Relaxed structures from a DFT study of As on N's site at the prismatic stacking fault on (11-20) in GaN (P63mc)

They can include metastable forms and reference structures, such as a clean host or a free molecule. Learned potentials proposed many of the starting structures, and made any amorphous part.

A guest at one site (AsGa120N119), relaxed in r2SCAN:
240
Lattice="10.3685 0 0 0 11.0286 0 -2.5921 0 24.0629" pbc="T T T"
Ga -0.005 0.927 0.721
N 3.23 0.926 0.714
Ga 5.181 0.927 0.727
N 8.413 0.925 0.726
N 0.636 4.607 0.718
Ga 2.588 4.61 0.713
N 5.821 4.607 0.722
Ga 7.773 4.606 0.723
Ga -0.004 6.443 0.724
N 3.229 6.444 0.723
Ga 5.181 6.443 0.727
N 8.413 6.442 0.728
N 0.636 10.12 0.724
Ga 2.589 10.12 0.722
N 5.821 10.119 0.728
Ga 7.773 10.118 0.727
N 0.636 1.855 2.304
Ga 2.588 1.859 2.287
N 5.823 1.855 2.31
Ga 7.773 1.853 2.31
Ga -0.005 3.691 2.307
N 3.229 3.694 2.298
Ga 5.182 3.691 2.31
N 8.412 3.689 2.313
N 0.636 7.368 2.311
Ga 2.589 7.372 2.307
N 5.821 7.368 2.314
Ga 7.773 7.366 2.315
Ga -0.004 9.203 2.314
N 3.229 9.206 2.313
Ga 5.181 9.204 2.318
N 8.413 9.202 2.318
Ga -0.007 0.935 3.889
N 3.234 0.939 3.862
Ga 5.185 0.935 3.896
N 8.411 0.935 3.898
N 0.635 4.615 3.892
Ga 2.587 4.627 3.875
N 5.822 4.616 3.896
Ga 7.773 4.613 3.901
N 8.413 6.45 3.906
Ga -0.004 6.451 3.902
N 3.228 6.463 3.898
Ga 5.182 6.453 3.905
N 0.636 10.128 3.902
Ga 2.589 10.136 3.896
N 5.822 10.127 3.906
Ga 7.774 10.126 3.905
Ga 2.593 1.874 5.42
N 0.64 1.857 5.476
N 5.817 1.858 5.485
Ga 7.767 1.859 5.484
Ga -0.005 3.695 5.483
N 3.227 3.714 5.458
Ga 5.181 3.699 5.486
N 8.412 3.694 5.493
N 0.636 7.374 5.491
Ga 2.589 7.408 5.478
N 5.823 7.375 5.494
Ga 7.774 7.374 5.495
Ga -0.002 9.208 5.494
N 3.23 9.237 5.493
Ga 5.182 9.211 5.499
N 8.413 9.21 5.498
Ga -0.026 0.907 7.04
N 3.237 0.957 7.002
Ga 2.585 4.713 7.005
Ga 5.198 0.933 7.082
N 8.413 0.924 7.058
N 0.634 4.623 7.063
N 5.824 4.618 7.072
Ga 7.768 4.63 7.074
Ga -0.009 6.453 7.08
N 3.235 6.525 7.065
Ga 5.183 6.453 7.084
N 8.411 6.463 7.088
N 0.645 10.115 7.09
Ga 2.595 10.147 7.092
N 5.814 10.118 7.099
Ga 7.766 10.126 7.086
Ga 2.474 2.028 8.394
N 3.241 3.807 8.544
N 0.565 1.862 8.617
N 5.93 1.865 8.621
Ga 7.858 1.875 8.662
Ga -0.013 3.707 8.668
Ga 5.187 3.665 8.66
N 8.427 3.718 8.663
N 0.652 7.356 8.679
Ga 2.598 7.389 8.698
N 5.829 7.364 8.683
Ga 7.775 7.377 8.695
Ga 0.01 9.181 8.686
N 3.239 9.226 8.697
Ga 5.185 9.196 8.706
N 8.436 9.198 8.665
N 0.665 4.536 10.237
Ga 2.613 4.547 10.221
N 5.829 4.535 10.232
Ga 7.772 4.584 10.237
Ga 0.012 6.446 10.243
Ga 5.186 6.447 10.242
N 3.246 6.486 10.246
N 8.434 6.492 10.248
Ga 0.048 0.935 10.255
Ga 5.501 0.959 10.259
N 8.456 0.971 10.255
N 0.644 10.046 10.263
N 5.892 10.039 10.263
Ga 2.583 10.113 10.278
Ga 7.829 10.068 10.252
As 3.271 1.463 10.421
Ga 7.868 0.891 12.15
N 3.241 4.537 12.098
N 8.431 4.521 12.087
Ga 0.009 4.56 12.09
Ga 5.181 4.563 12.088
Ga 2.595 6.425 12.097
Ga 7.783 6.434 12.099
N 0.651 6.473 12.097
N 5.841 6.472 12.093
Ga -0.011 10.035 12.117
N 3.245 9.997 12.147
N 8.438 10.001 12.101
Ga 5.198 10.099 12.11
N 0.562 0.899 12.185
N 5.948 0.922 12.169
Ga 2.466 0.789 12.43
Ga 7.766 3.648 13.646
Ga 5.198 1.827 13.669
N 8.424 1.832 13.713
Ga -0.022 1.851 13.718
Ga 2.6 3.634 13.653
N 0.651 3.663 13.661
N 5.821 3.663 13.658
Ga -0.004 7.339 13.66
N 3.242 7.298 13.68
Ga 5.184 7.345 13.651
N 8.42 7.324 13.67
Ga 2.594 9.104 13.699
Ga 7.763 9.144 13.661
N 0.651 9.158 13.688
N 5.822 9.172 13.674
N 3.248 1.812 13.814
N 8.411 4.57 15.246
N 0.64 0.903 15.291
N 5.819 0.905 15.277
Ga 7.764 0.889 15.278
Ga -0.006 4.586 15.253
N 3.227 4.562 15.259
Ga 5.176 4.586 15.252
N 0.635 6.417 15.257
Ga 2.586 6.388 15.266
N 5.82 6.42 15.252
Ga 7.769 6.402 15.257
Ga -0.007 10.098 15.265
N 3.226 10.075 15.278
Ga 5.178 10.1 15.264
N 8.41 10.084 15.251
Ga 2.59 0.884 15.365
N 0.635 3.662 16.843
N 5.821 3.666 16.841
Ga 7.773 3.661 16.84
Ga -0.005 7.337 16.844
N 3.228 7.328 16.847
Ga 5.181 7.337 16.841
N 8.412 7.335 16.839
N 5.821 9.175 16.849
Ga 7.773 9.172 16.845
Ga -0.008 1.827 16.868
N 3.236 1.828 16.91
Ga 5.185 1.828 16.861
N 8.41 1.823 16.856
Ga 2.589 3.659 16.854
N 0.634 9.174 16.852
Ga 2.587 9.161 16.864
N 5.822 0.906 18.448
Ga 7.772 0.906 18.444
N -1.957 4.585 18.43
Ga -0.004 4.587 18.432
N 3.228 4.586 18.439
Ga 5.181 4.587 18.432
N 0.636 6.422 18.436
Ga 2.588 6.419 18.44
N 5.82 6.423 18.435
Ga 7.772 6.422 18.433
N -1.957 10.097 18.433
Ga -0.005 10.098 18.439
N 3.228 10.095 18.446
Ga 5.181 10.099 18.438
N 0.635 0.905 18.452
Ga 2.587 0.903 18.475
N -1.957 1.835 20.027
Ga -0.006 1.834 20.03
N 3.23 1.835 20.046
Ga 5.182 1.833 20.031
N 0.636 3.67 20.022
Ga 2.589 3.67 20.028
N 5.82 3.67 20.023
Ga 7.772 3.671 20.021
N -1.956 7.347 20.02
Ga -0.004 7.346 20.022
N 3.229 7.346 20.025
Ga 5.181 7.346 20.023
N 0.636 9.182 20.028
Ga 2.588 9.18 20.033
N 5.821 9.182 20.028
Ga 7.772 9.183 20.024
N 0.636 0.915 21.615
Ga 2.588 0.916 21.626
N 5.821 0.916 21.618
Ga 7.772 0.917 21.614
N -1.956 4.596 21.607
Ga -0.004 4.597 21.606
N 3.229 4.597 21.612
Ga 5.181 4.595 21.61
N 0.636 6.432 21.612
Ga 2.589 6.432 21.615
N 5.82 6.431 21.614
Ga 7.772 6.432 21.61
N -1.956 10.109 21.61
Ga -0.004 10.109 21.612
N 3.229 10.109 21.617
Ga 5.181 10.108 21.614
N -1.956 1.845 23.197
Ga -0.005 1.844 23.194
N 3.23 1.845 23.205
Ga 5.181 1.843 23.201
N 0.636 3.68 23.194
Ga 2.589 3.681 23.201
N 5.82 3.679 23.2
Ga 7.772 3.681 23.196
N -1.956 7.358 23.197
Ga -0.004 7.358 23.196
N 3.229 7.358 23.2
Ga 5.181 7.357 23.2
N 0.636 9.193 23.201
Ga 2.589 9.193 23.205
N 5.821 9.193 23.204
Ga 7.773 9.194 23.2

A guest at one site (AsGa120N119), relaxed in r2SCAN:
240
Lattice="10.3685 0 0 0 11.0286 0 -2.5921 0 24.0629" pbc="T T T"
Ga -0.007 0.92 0.718
N 3.226 0.919 0.712
Ga 5.179 0.92 0.722
N 8.41 0.92 0.72
N 0.633 4.6 0.712
Ga 2.585 4.601 0.695
N 5.82 4.6 0.718
Ga 7.77 4.599 0.717
Ga -0.007 6.436 0.718
N 3.226 6.436 0.71
Ga 5.179 6.436 0.721
N 8.41 6.435 0.722
N 0.634 10.113 0.72
Ga 2.586 10.114 0.714
N 5.819 10.113 0.724
Ga 7.77 10.112 0.723
N 0.633 1.84 2.307
Ga 2.586 1.84 2.298
N 5.819 1.838 2.313
Ga 7.77 1.839 2.309
Ga -0.01 3.675 2.295
N 3.231 3.671 2.264
Ga 5.181 3.675 2.303
N 8.408 3.676 2.303
N 0.633 7.355 2.307
Ga 2.586 7.36 2.293
N 5.819 7.356 2.31
Ga 7.771 7.354 2.312
Ga -0.007 9.191 2.308
N 3.226 9.195 2.3
Ga 5.179 9.193 2.312
N 8.41 9.191 2.312
Ga 2.589 4.595 3.83
Ga -0.005 0.918 3.896
N 3.225 0.928 3.887
Ga 5.175 0.919 3.902
N 8.409 0.92 3.898
N 0.636 4.593 3.88
N 5.817 4.592 3.893
Ga 7.766 4.595 3.891
Ga -0.008 6.429 3.893
N 3.226 6.431 3.872
Ga 5.18 6.43 3.896
N 8.409 6.431 3.902
N 0.632 10.11 3.898
Ga 2.586 10.125 3.882
N 5.819 10.111 3.902
Ga 7.77 10.112 3.9
N 3.228 3.683 5.406
Ga 2.588 7.385 5.44
N 3.235 9.193 5.449
N 0.641 1.827 5.493
Ga 2.594 1.836 5.491
N 5.807 1.831 5.503
Ga 7.761 1.833 5.49
Ga -0.018 3.656 5.457
Ga 5.189 3.678 5.496
N 8.415 3.662 5.467
N 5.819 7.345 5.488
N 0.635 7.351 5.48
Ga 7.766 7.356 5.489
Ga -0.012 9.183 5.484
Ga 5.185 9.182 5.489
N 8.407 9.191 5.491
Ga 2.485 4.732 6.854
N 3.23 0.833 7.038
N 0.562 4.606 7.04
N 5.92 4.602 7.045
N 3.23 6.504 7.029
Ga -0.021 0.874 7.055
Ga 5.185 0.892 7.093
N 8.414 0.905 7.063
Ga 7.851 4.618 7.056
Ga 5.188 6.406 7.076
Ga -0.022 6.451 7.078
N 8.414 6.469 7.092
Ga 2.587 10.048 7.054
N 0.635 10.073 7.085
N 5.818 10.08 7.092
Ga 7.764 10.104 7.085
Ga 2.494 1.556 8.678
N 0.575 1.764 8.676
N 5.928 1.763 8.678
Ga 7.856 1.815 8.689
Ga 0.048 3.649 8.692
Ga 5.529 3.648 8.696
As 3.277 3.662 8.682
N 8.45 3.677 8.679
N 0.651 7.333 8.676
Ga 2.596 7.34 8.687
N 5.82 7.326 8.676
Ga 7.764 7.369 8.697
Ga -0.001 9.158 8.693
N 3.235 9.163 8.665
Ga 5.177 9.153 8.691
N 8.421 9.193 8.678
N 3.254 0.829 10.247
Ga 5.198 0.9 10.227
Ga -0.008 0.888 10.267
N 8.437 0.947 10.268
N 0.568 4.569 10.295
N 5.947 4.571 10.295
Ga 7.874 4.606 10.273
Ga 5.185 6.449 10.259
Ga -0.005 6.487 10.267
N 8.435 6.531 10.27
N 3.239 6.583 10.323
N 0.655 10.006 10.269
Ga 2.604 9.984 10.283
N 5.84 10.016 10.258
Ga 7.779 10.071 10.256
Ga 2.483 4.699 10.477
Ga 2.601 0.895 12.096
Ga 7.771 0.924 12.105
N 0.66 0.957 12.102
N 5.828 0.966 12.089
Ga 5.207 4.607 12.119
N 8.433 4.58 12.142
N 0.664 6.527 12.119
N 5.831 6.519 12.115
Ga 7.766 6.476 12.116
N 3.246 10.012 12.136
N 8.428 10.044 12.109
Ga 0.001 10.076 12.119
Ga 5.187 10.08 12.108
Ga -0.016 4.624 12.157
N 3.261 4.648 12.222
Ga 2.61 6.563 12.176
N 3.232 1.839 13.65
Ga -0.001 1.859 13.644
Ga 5.178 1.86 13.641
N 8.421 1.838 13.659
N 0.647 3.685 13.683
Ga 2.591 3.672 13.693
N 5.828 3.684 13.676
Ga 7.77 3.663 13.665
Ga -0.01 7.384 13.679
N 3.249 7.39 13.749
Ga 5.187 7.387 13.68
N 8.419 7.359 13.685
N 0.643 9.204 13.693
Ga 2.586 9.194 13.71
N 5.834 9.208 13.685
Ga 7.773 9.181 13.67
N 0.633 0.94 15.249
N 5.818 0.941 15.246
Ga 2.584 0.929 15.256
Ga 7.768 0.92 15.253
Ga -0.009 4.609 15.269
N 3.228 4.593 15.287
Ga 5.176 4.611 15.264
N 8.41 4.591 15.26
N 0.633 6.443 15.263
Ga 2.584 6.424 15.29
N 5.821 6.443 15.264
Ga 7.769 6.425 15.265
Ga -0.011 10.137 15.268
N 3.229 10.131 15.281
Ga 5.179 10.136 15.264
N 8.41 10.116 15.26
Ga -0.006 1.849 16.841
N 3.227 1.846 16.844
Ga 5.179 1.85 16.84
N 8.41 1.843 16.839
N 0.634 3.683 16.849
N 5.82 3.685 16.847
Ga 7.77 3.679 16.847
Ga -0.006 7.364 16.849
Ga 5.179 7.363 16.849
N 8.411 7.359 16.845
N 0.634 9.201 16.845
N 5.818 9.201 16.844
Ga 7.77 9.195 16.845
Ga 2.586 3.68 16.864
N 3.227 7.362 16.862
Ga 2.587 9.199 16.857
N 0.634 0.925 18.429
Ga 2.587 0.924 18.433
N 5.818 0.926 18.429
Ga 7.77 0.924 18.429
N -1.958 4.602 18.433
Ga -0.007 4.604 18.434
N 3.227 4.604 18.445
Ga 5.179 4.604 18.435
N 0.634 6.44 18.435
Ga 2.586 6.44 18.445
N 5.819 6.44 18.436
Ga 7.77 6.439 18.434
N -1.958 10.116 18.433
Ga -0.006 10.118 18.434
N 3.227 10.118 18.442
Ga 5.179 10.118 18.435
N -1.958 1.844 20.017
Ga -0.006 1.844 20.017
N 3.226 1.845 20.021
Ga 5.179 1.844 20.019
N 0.635 3.68 20.016
Ga 2.586 3.681 20.026
N 5.819 3.68 20.02
Ga 7.77 3.68 20.019
N -1.958 7.36 20.021
Ga -0.006 7.36 20.02
N 3.227 7.361 20.029
Ga 5.179 7.36 20.024
N 0.634 9.196 20.02
Ga 2.587 9.197 20.026
N 5.819 9.196 20.021
Ga 7.77 9.196 20.021
N 0.634 0.922 21.603
Ga 2.586 0.923 21.608
N 5.818 0.923 21.607
Ga 7.77 0.923 21.605
N -1.958 4.602 21.605
Ga -0.007 4.601 21.6
N 3.227 4.602 21.611
Ga 5.178 4.601 21.607
N 0.634 6.437 21.604
Ga 2.586 6.438 21.612
N 5.818 6.437 21.61
Ga 7.77 6.438 21.607
N -1.958 10.116 21.608
Ga -0.006 10.116 21.606
N 3.227 10.117 21.613
Ga 5.178 10.115 21.61
N -1.958 1.843 23.194
Ga -0.006 1.842 23.19
N 3.226 1.843 23.197
Ga 5.178 1.842 23.195
N 0.635 3.677 23.18
Ga 2.587 3.679 23.195
N 5.818 3.678 23.193
Ga 7.769 3.679 23.19
N -1.958 7.358 23.194
Ga -0.006 7.359 23.189
N 3.227 7.359 23.198
Ga 5.178 7.357 23.197
N 0.634 9.194 23.191
Ga 2.587 9.194 23.198
N 5.818 9.193 23.197
Ga 7.77 9.194 23.195

A guest at one site (AsGa120N119), relaxed in r2SCAN:
240
Lattice="10.3685 0 0 0 11.0286 0 -2.5921 0 24.0629" pbc="T T T"
Ga -0.009 0.922 0.704
N 3.232 0.917 0.671
Ga 5.182 0.921 0.711
N 8.409 0.921 0.711
N 0.634 4.601 0.713
Ga 2.587 4.607 0.7
N 5.819 4.602 0.716
Ga 7.771 4.6 0.719
Ga -0.006 6.438 0.717
N 3.227 6.442 0.71
Ga 5.18 6.439 0.72
N 8.411 6.436 0.72
N 0.634 10.115 0.716
Ga 2.587 10.115 0.709
N 5.819 10.113 0.722
Ga 7.771 10.113 0.719
Ga 2.589 1.843 2.234
N 0.636 1.841 2.288
N 5.818 1.841 2.301
Ga 7.767 1.841 2.299
Ga -0.007 3.677 2.301
N 3.227 3.68 2.281
Ga 5.181 3.679 2.304
N 8.41 3.677 2.309
N 0.633 7.36 2.306
Ga 2.587 7.373 2.292
N 5.82 7.36 2.31
Ga 7.771 7.359 2.309
Ga -0.004 9.196 2.306
N 3.226 9.205 2.301
Ga 5.176 9.197 2.313
N 8.41 9.195 2.309
N 3.231 0.931 3.806
Ga 2.588 4.637 3.847
Ga -0.018 0.907 3.866
Ga 5.19 0.93 3.905
N 8.415 0.909 3.876
N 0.635 4.603 3.885
N 5.819 4.597 3.894
Ga 7.767 4.603 3.895
Ga -0.011 6.435 3.891
N 3.236 6.445 3.861
Ga 5.185 6.434 3.898
N 8.407 6.438 3.898
N 0.643 10.107 3.903
Ga 2.596 10.114 3.905
N 5.807 10.111 3.913
Ga 7.761 10.109 3.9
Ga 2.493 1.977 5.256
N 0.564 1.864 5.447
N 3.23 3.758 5.438
N 5.921 1.86 5.455
Ga 7.856 1.859 5.471
Ga -0.017 3.712 5.489
Ga 5.19 3.668 5.489
N 8.415 3.714 5.499
N 0.636 7.328 5.494
Ga 2.591 7.296 5.471
N 5.817 7.335 5.502
Ga 7.767 7.346 5.498
N 3.231 9.113 5.462
Ga -0.017 9.162 5.471
Ga 5.19 9.181 5.512
N 8.416 9.177 5.475
Ga 0.051 0.909 7.093
As 3.249 0.945 7.112
Ga 5.513 0.905 7.092
N 8.444 0.93 7.097
N 0.641 4.584 7.095
Ga 2.592 4.592 7.088
N 5.807 4.576 7.096
Ga 7.758 4.614 7.091
Ga -0.005 6.421 7.092
N 3.222 6.431 7.099
Ga 5.173 6.415 7.094
N 8.41 6.446 7.098
Ga 2.491 9.852 7.09
N 0.562 10.04 7.097
N 5.922 10.044 7.097
Ga 7.856 10.086 7.093
N 0.575 1.865 8.74
N 5.928 1.86 8.733
Ga 7.852 1.876 8.726
Ga -0.018 3.698 8.706
Ga 5.191 3.654 8.708
N 8.423 3.717 8.686
N 3.243 3.766 8.739
N 0.647 7.329 8.693
Ga 2.591 7.321 8.728
N 5.828 7.336 8.686
Ga 7.769 7.362 8.702
Ga -0.014 9.148 8.73
N 3.242 9.125 8.724
Ga 5.191 9.169 8.689
N 8.426 9.18 8.712
Ga 2.489 2.011 8.961
N 5.824 10.059 10.25
Ga -0.013 0.921 10.287
Ga 5.203 0.951 10.257
N 8.432 0.962 10.279
N 5.836 4.546 10.264
N 0.659 4.551 10.266
Ga 2.6 4.643 10.291
Ga 7.772 4.59 10.259
Ga -0.003 6.451 10.265
N 3.256 6.515 10.303
Ga 5.193 6.455 10.262
N 8.427 6.494 10.263
N 0.665 10.053 10.259
Ga 2.607 10.105 10.253
Ga 7.767 10.092 10.257
N 3.256 1.013 10.363
Ga 7.779 0.922 12.121
N 0.654 0.957 12.126
N 5.842 0.967 12.113
N 8.431 4.539 12.104
Ga 0.003 4.582 12.113
N 3.247 4.553 12.13
Ga 5.187 4.586 12.113
Ga 7.78 6.449 12.113
N 0.652 6.493 12.112
Ga 2.594 6.465 12.139
N 5.842 6.493 12.11
N 3.245 10.032 12.111
N 8.43 10.04 12.104
Ga 0.005 10.08 12.113
Ga 5.184 10.092 12.106
Ga 2.597 0.906 12.17
N 3.241 1.835 13.702
N 8.421 1.832 13.674
Ga -0.006 1.853 13.664
Ga 5.184 1.855 13.66
N 0.644 3.677 13.671
Ga 2.588 3.656 13.667
N 5.83 3.68 13.671
Ga 7.773 3.656 13.654
N 8.421 7.346 13.676
Ga -0.007 7.369 13.665
N 3.242 7.35 13.695
Ga 5.184 7.372 13.662
N 0.645 9.189 13.678
Ga 2.589 9.167 13.669
N 5.829 9.195 13.671
Ga 7.771 9.168 13.658
N 8.411 4.586 15.249
N 0.634 0.924 15.256
Ga 2.584 0.907 15.276
N 5.82 0.925 15.255
Ga 7.768 0.906 15.258
Ga -0.008 4.604 15.256
N 3.227 4.587 15.259
Ga 5.176 4.606 15.256
N 0.635 6.437 15.254
Ga 2.585 6.418 15.269
N 5.819 6.439 15.254
Ga 7.768 6.418 15.258
Ga -0.008 10.121 15.257
N 3.227 10.103 15.257
Ga 5.177 10.122 15.256
N 8.411 10.102 15.25
Ga -0.006 1.842 16.84
Ga 5.18 1.842 16.841
N 8.411 1.837 16.838
N 0.635 3.677 16.838
Ga 2.587 3.673 16.845
N 5.819 3.678 16.839
Ga 7.771 3.673 16.838
Ga -0.005 7.355 16.84
N 3.227 7.351 16.846
Ga 5.18 7.356 16.841
N 8.411 7.35 16.838
N 0.635 9.191 16.839
Ga 2.587 9.186 16.844
N 5.819 9.192 16.838
Ga 7.771 9.187 16.839
N 3.228 1.838 16.851
N 0.635 0.918 18.425
Ga 2.587 0.917 18.434
N 5.819 0.919 18.429
Ga 7.771 0.918 18.426
N -1.958 4.597 18.425
Ga -0.006 4.599 18.425
N 3.227 4.597 18.431
Ga 5.179 4.598 18.428
N 0.635 6.434 18.428
Ga 2.587 6.433 18.433
N 5.819 6.435 18.43
Ga 7.771 6.433 18.428
N -1.958 10.11 18.426
Ga -0.005 10.111 18.426
N 3.227 10.11 18.431
Ga 5.179 10.112 18.428
N -1.958 1.842 20.011
Ga -0.006 1.841 20.007
N 3.228 1.842 20.017
Ga 5.179 1.841 20.015
N 0.635 3.677 20.011
Ga 2.587 3.677 20.017
N 5.819 3.677 20.016
Ga 7.771 3.678 20.013
N -1.958 7.355 20.015
Ga -0.005 7.356 20.013
N 3.227 7.356 20.019
Ga 5.179 7.355 20.017
N 0.635 9.191 20.013
Ga 2.587 9.191 20.019
N 5.819 9.191 20.016
Ga 7.771 9.191 20.015
N 0.636 0.919 21.588
Ga 2.588 0.921 21.603
N 5.819 0.92 21.602
Ga 7.77 0.921 21.597
N -1.958 4.6 21.6
Ga -0.006 4.601 21.595
N 3.227 4.6 21.604
Ga 5.179 4.599 21.604
N 0.635 6.436 21.6
Ga 2.587 6.436 21.606
N 5.819 6.435 21.605
Ga 7.771 6.436 21.603
N -1.958 10.113 21.602
Ga -0.005 10.113 21.599
N 3.227 10.113 21.606
Ga 5.179 10.112 21.604
N -1.958 1.844 23.182
Ga -0.006 1.845 23.165
N 3.228 1.844 23.188
Ga 5.179 1.843 23.188
N 0.635 3.681 23.18
Ga 2.588 3.68 23.191
N 5.819 3.679 23.192
Ga 7.77 3.681 23.188
N -1.958 7.357 23.191
Ga -0.005 7.358 23.185
N 3.227 7.357 23.194
Ga 5.179 7.356 23.194
N 0.635 9.192 23.186
Ga 2.587 9.193 23.195
N 5.819 9.192 23.193
Ga 7.771 9.193 23.191

A guest at one site (AsGa120N119), relaxed in r2SCAN:
240
Lattice="10.3685 0 0 0 11.0286 0 -2.5921 0 24.0629" pbc="T T T"
Ga 2.59 4.597 0.644
Ga -0.003 0.921 0.715
N 3.226 0.93 0.709
Ga 5.177 0.923 0.722
N 8.411 0.921 0.717
N 0.637 4.596 0.698
N 5.819 4.596 0.71
Ga 7.767 4.595 0.709
Ga -0.006 6.432 0.71
N 3.227 6.434 0.69
Ga 5.181 6.433 0.713
N 8.411 6.432 0.718
N 0.634 10.114 0.715
Ga 2.587 10.127 0.701
N 5.821 10.115 0.719
Ga 7.772 10.113 0.717
N 3.231 3.683 2.215
N 0.644 1.832 2.312
Ga 2.597 1.837 2.314
N 5.808 1.836 2.322
Ga 7.762 1.832 2.309
Ga -0.017 3.661 2.275
Ga 5.19 3.684 2.314
N 8.416 3.661 2.285
N 0.636 7.356 2.296
Ga 2.589 7.387 2.258
N 5.82 7.351 2.305
Ga 7.768 7.355 2.305
Ga -0.011 9.188 2.3
N 3.236 9.196 2.269
Ga 5.186 9.188 2.306
N 8.408 9.191 2.307
Ga 2.492 4.727 3.665
N 3.231 6.505 3.848
N 3.231 0.832 3.868
Ga -0.016 0.887 3.879
Ga 5.19 0.905 3.919
N 8.416 0.899 3.882
N 0.564 4.617 3.857
N 5.922 4.614 3.862
Ga 7.857 4.61 3.88
Ga 5.19 6.421 3.898
Ga -0.017 6.465 3.899
N 8.416 6.465 3.907
Ga 2.591 10.042 3.879
N 0.637 10.081 3.901
N 5.818 10.088 3.909
Ga 7.768 10.096 3.906
Ga 2.494 1.557 5.504
N 0.565 1.766 5.506
N 5.921 1.772 5.507
Ga 7.857 1.8 5.506
Ga 0.053 3.668 5.507
As 3.256 3.679 5.512
Ga 5.521 3.667 5.506
N 8.444 3.677 5.508
N 0.643 7.339 5.507
Ga 2.597 7.329 5.507
N 5.808 7.331 5.508
Ga 7.762 7.356 5.506
Ga -0.002 9.179 5.506
N 3.224 9.171 5.506
Ga 5.177 9.173 5.506
N 8.411 9.192 5.507
N 3.231 0.835 7.139
Ga -0.019 0.874 7.125
Ga 5.188 0.894 7.086
N 8.416 0.905 7.128
Ga 7.854 4.621 7.129
Ga 5.187 6.411 7.11
Ga -0.02 6.455 7.108
N 8.415 6.473 7.106
Ga 2.589 10.05 7.127
N 0.637 10.072 7.11
N 5.818 10.08 7.103
Ga 7.765 10.105 7.101
N 0.562 4.61 7.158
N 5.922 4.608 7.151
N 3.231 6.514 7.165
Ga 2.488 4.741 7.349
N 0.654 1.826 8.686
N 5.818 1.831 8.679
Ga 7.763 1.85 8.705
Ga 2.598 1.852 8.696
Ga -0.016 3.64 8.743
Ga 5.193 3.665 8.705
N 8.425 3.665 8.718
N 0.648 7.349 8.708
N 5.83 7.345 8.7
Ga 7.769 7.372 8.714
Ga -0.009 9.167 8.717
N 3.248 9.199 8.733
Ga 5.188 9.169 8.712
N 8.419 9.194 8.696
N 3.242 3.684 8.787
Ga 2.591 7.403 8.764
Ga 0.005 0.935 10.255
Ga 5.184 0.939 10.251
N 3.245 0.986 10.264
N 8.431 0.978 10.258
N 0.656 4.529 10.283
N 5.837 4.536 10.272
Ga 2.598 4.56 10.338
Ga 7.774 4.577 10.267
Ga 0.004 6.44 10.262
Ga 5.187 6.446 10.262
N 3.246 6.483 10.288
N 8.432 6.483 10.259
N 0.653 10.058 10.261
Ga 2.595 10.116 10.268
N 5.841 10.061 10.259
Ga 7.781 10.1 10.256
Ga 2.596 0.948 12.112
Ga 7.779 0.94 12.105
N 0.654 0.983 12.102
N 5.838 0.985 12.099
N 8.429 4.545 12.112
Ga -0.001 4.586 12.123
Ga 5.194 4.589 12.121
N 0.654 6.494 12.109
Ga 2.596 6.464 12.129
N 5.842 6.496 12.108
Ga 7.782 6.453 12.108
Ga 0.003 10.102 12.108
N 3.247 10.068 12.112
Ga 5.189 10.104 12.106
N 8.431 10.059 12.103
N 3.255 4.559 12.155
N 3.238 1.842 13.675
N 8.422 1.838 13.667
Ga -0.004 1.861 13.654
Ga 5.182 1.863 13.654
N 0.645 3.683 13.677
Ga 2.588 3.662 13.681
N 5.832 3.684 13.677
Ga 7.773 3.661 13.66
Ga -0.004 7.38 13.656
N 3.24 7.364 13.682
Ga 5.183 7.38 13.656
N 8.422 7.356 13.668
N 0.646 9.202 13.668
Ga 2.589 9.185 13.66
N 5.83 9.203 13.668
Ga 7.773 9.178 13.653
N 0.635 0.931 15.247
N 5.819 0.932 15.247
N 8.411 4.595 15.25
N 0.635 6.447 15.247
N 5.819 6.447 15.249
N 8.411 10.108 15.247
Ga 2.585 0.913 15.257
Ga 7.769 0.912 15.251
Ga -0.008 4.614 15.255
N 3.228 4.598 15.264
Ga 5.177 4.614 15.257
Ga 2.585 6.43 15.259
Ga 7.769 6.428 15.252
Ga -0.008 10.128 15.252
N 3.228 10.111 15.253
Ga 5.177 10.128 15.253
Ga -0.005 1.847 16.834
N 3.227 1.842 16.838
Ga 5.18 1.847 16.836
N 8.411 1.841 16.833
N 0.636 3.682 16.832
Ga 2.588 3.679 16.844
N 5.82 3.683 16.837
Ga 7.771 3.678 16.835
Ga -0.005 7.363 16.834
N 3.228 7.359 16.84
Ga 5.18 7.362 16.837
N 8.411 7.357 16.833
N 0.635 9.198 16.833
Ga 2.588 9.194 16.839
N 5.819 9.199 16.835
Ga 7.772 9.193 16.835
N 0.635 0.924 18.421
Ga 2.588 0.922 18.427
N 5.819 0.924 18.424
Ga 7.771 0.922 18.423
N -1.957 4.601 18.421
Ga -0.006 4.603 18.417
N 3.228 4.602 18.428
Ga 5.18 4.602 18.425
N 0.635 6.439 18.42
Ga 2.588 6.438 18.426
N 5.819 6.439 18.425
Ga 7.771 6.437 18.422
N -1.957 10.115 18.423
Ga -0.005 10.117 18.421
N 3.228 10.115 18.427
Ga 5.18 10.116 18.425
N -1.957 1.843 20.011
Ga -0.004 1.843 20.008
N 3.227 1.843 20.015
Ga 5.179 1.843 20.013
N 0.636 3.678 19.996
Ga 2.588 3.68 20.012
N 5.819 3.679 20.01
Ga 7.77 3.679 20.007
N -1.957 7.359 20.009
Ga -0.005 7.36 20.005
N 3.228 7.359 20.013
Ga 5.18 7.358 20.013
N 0.636 9.195 20.007
Ga 2.588 9.195 20.014
N 5.819 9.195 20.013
Ga 7.771 9.195 20.011
N 0.635 0.921 21.594
Ga 2.588 0.922 21.603
N 5.819 0.921 21.601
Ga 7.771 0.921 21.599
N -1.958 4.602 21.592
Ga -0.006 4.603 21.574
N 3.229 4.602 21.598
Ga 5.179 4.6 21.597
N 0.635 6.438 21.589
Ga 2.588 6.438 21.6
N 5.819 6.437 21.601
Ga 7.771 6.438 21.597
N -1.957 10.114 21.599
Ga -0.005 10.115 21.594
N 3.228 10.114 21.603
Ga 5.18 10.113 21.602
N 0.641 3.673 23.142
N -1.958 1.842 23.188
Ga -0.004 1.842 23.181
N 3.228 1.84 23.194
Ga 5.179 1.84 23.19
Ga 2.591 3.677 23.183
N 5.818 3.677 23.183
Ga 7.768 3.677 23.176
N -1.958 7.357 23.186
Ga -0.005 7.362 23.173
N 3.228 7.358 23.189
Ga 5.18 7.355 23.191
N 0.635 9.197 23.181
Ga 2.588 9.195 23.192
N 5.819 9.192 23.191
Ga 7.771 9.194 23.188
